Relaxed structures from a DFT study of the Σ27 (552)[1-10] symmetric tilt grain boundary in CsCl-type IrAl

They can include metastable forms and reference structures, such as a clean host or a free molecule. Learned potentials proposed many of the starting structures, and made any amorphous part.

The cleaved cell (60 Al and 60 Ir atoms), relaxed in r2SCAN:
120
Lattice="4.2336 0 0 0 15.5552 0 0 0 38.5313" pbc="T T F"
Ir 1.059 9.064 6.746
Al 3.175 10.38 6.95
Al 1.059 3.864 7.493
Ir 1.059 11.773 7.557
Al 3.175 13.234 7.74
Ir 3.175 5.312 7.863
Al 1.059 6.83 7.982
Ir 1.059 14.574 8.361
Al 3.175 0.472 8.475
Ir 3.175 8.223 8.569
Al 1.059 9.712 9.033
Ir 1.059 1.841 9.057
Al 3.175 3.223 9.228
Ir 3.175 11.168 9.504
Ir 1.059 4.737 9.856
Al 1.059 12.605 9.884
Al 3.175 6.19 10.142
Ir 3.175 14.008 10.368
Ir 1.059 7.62 10.574
Al 1.059 15.419 10.703
Al 3.175 9.079 10.935
Ir 3.175 1.281 11.124
Al 1.059 2.705 11.424
Ir 1.059 10.546 11.467
Ir 3.175 4.152 11.826
Al 3.175 12.002 11.898
Al 1.059 5.598 12.222
Ir 1.059 13.415 12.383
Ir 3.175 7.061 12.56
Al 3.175 14.862 12.792
Al 1.059 8.494 12.978
Ir 1.059 0.716 13.188
Ir 3.175 9.944 13.411
Al 3.175 2.139 13.516
Ir 1.059 3.565 13.886
Al 1.059 11.37 13.916
Al 3.175 5.023 14.212
Ir 3.175 12.813 14.385
Ir 1.059 6.497 14.552
Al 1.059 14.279 14.874
Al 3.175 7.945 14.966
Ir 3.175 0.158 15.244
Ir 1.059 9.324 15.406
Al 1.059 1.568 15.746
Ir 3.175 3.019 15.917
Al 3.175 10.698 15.869
Al 1.059 4.573 16.258
Ir 1.059 12.152 16.365
Ir 3.175 6.027 16.502
Al 3.175 13.654 16.852
Ir 1.059 15.106 17.295
Ir 3.175 8.618 17.405
Al 1.059 7.124 17.66
Al 3.175 4.216 18.027
Al 1.059 9.925 17.954
Ir 1.059 2.756 18.099
Al 3.175 1.095 18.277
Ir 3.175 11.381 18.265
Al 1.059 12.891 18.819
Ir 3.175 6.497 19.263
Ir 3.175 14.275 19.269
Al 1.059 5.114 19.712
Ir 3.175 3.604 20.266
Al 3.175 8.872 20.255
Ir 1.059 10.534 20.432
Al 3.175 11.994 20.504
Al 1.059 2.147 20.577
Al 1.059 14.902 20.871
Ir 3.175 0.841 21.127
Ir 1.059 7.328 21.236
Al 3.175 5.876 21.679
Ir 3.175 13.805 22.03
Ir 1.059 4.375 22.166
Al 1.059 12.35 22.273
Ir 3.175 10.796 22.614
Al 3.175 2.921 22.663
Al 1.059 9.346 22.786
Ir 1.059 1.547 23.126
Ir 3.175 7.936 23.287
Al 3.175 0.168 23.566
Al 1.059 6.501 23.657
Ir 1.059 14.274 23.979
Ir 3.175 5.035 24.146
Al 3.175 12.8 24.32
Al 1.059 3.593 24.615
Ir 1.059 11.343 24.646
Al 3.175 9.916 25.015
Ir 3.175 2.167 25.12
Ir 1.059 8.494 25.343
Al 1.059 0.716 25.553
Al 3.175 7.085 25.739
Ir 3.175 14.839 25.971
Ir 1.059 5.637 26.148
Al 1.059 13.375 26.309
Al 3.175 4.224 26.634
Ir 3.175 11.929 26.706
Ir 1.059 2.768 27.065
Al 1.059 10.482 27.107
Ir 3.175 9.058 27.407
Al 3.175 1.301 27.596
Al 1.059 7.641 27.828
Ir 1.059 15.397 27.958
Ir 3.175 6.231 28.163
Al 3.175 13.968 28.389
Al 1.059 4.827 28.647
Ir 1.059 12.514 28.675
Ir 3.175 3.391 29.028
Al 3.175 11.001 29.304
Al 1.059 1.934 29.499
Ir 1.059 9.619 29.475
Ir 3.175 0.445 29.962
Al 3.175 8.25 30.056
Ir 1.059 6.797 30.171
Al 1.059 14.607 30.55
Ir 3.175 13.09 30.668
Al 3.175 5.456 30.791
Ir 1.059 3.996 30.974
Al 1.059 11.641 31.039
Al 3.175 2.603 31.581
Ir 1.059 1.286 31.785
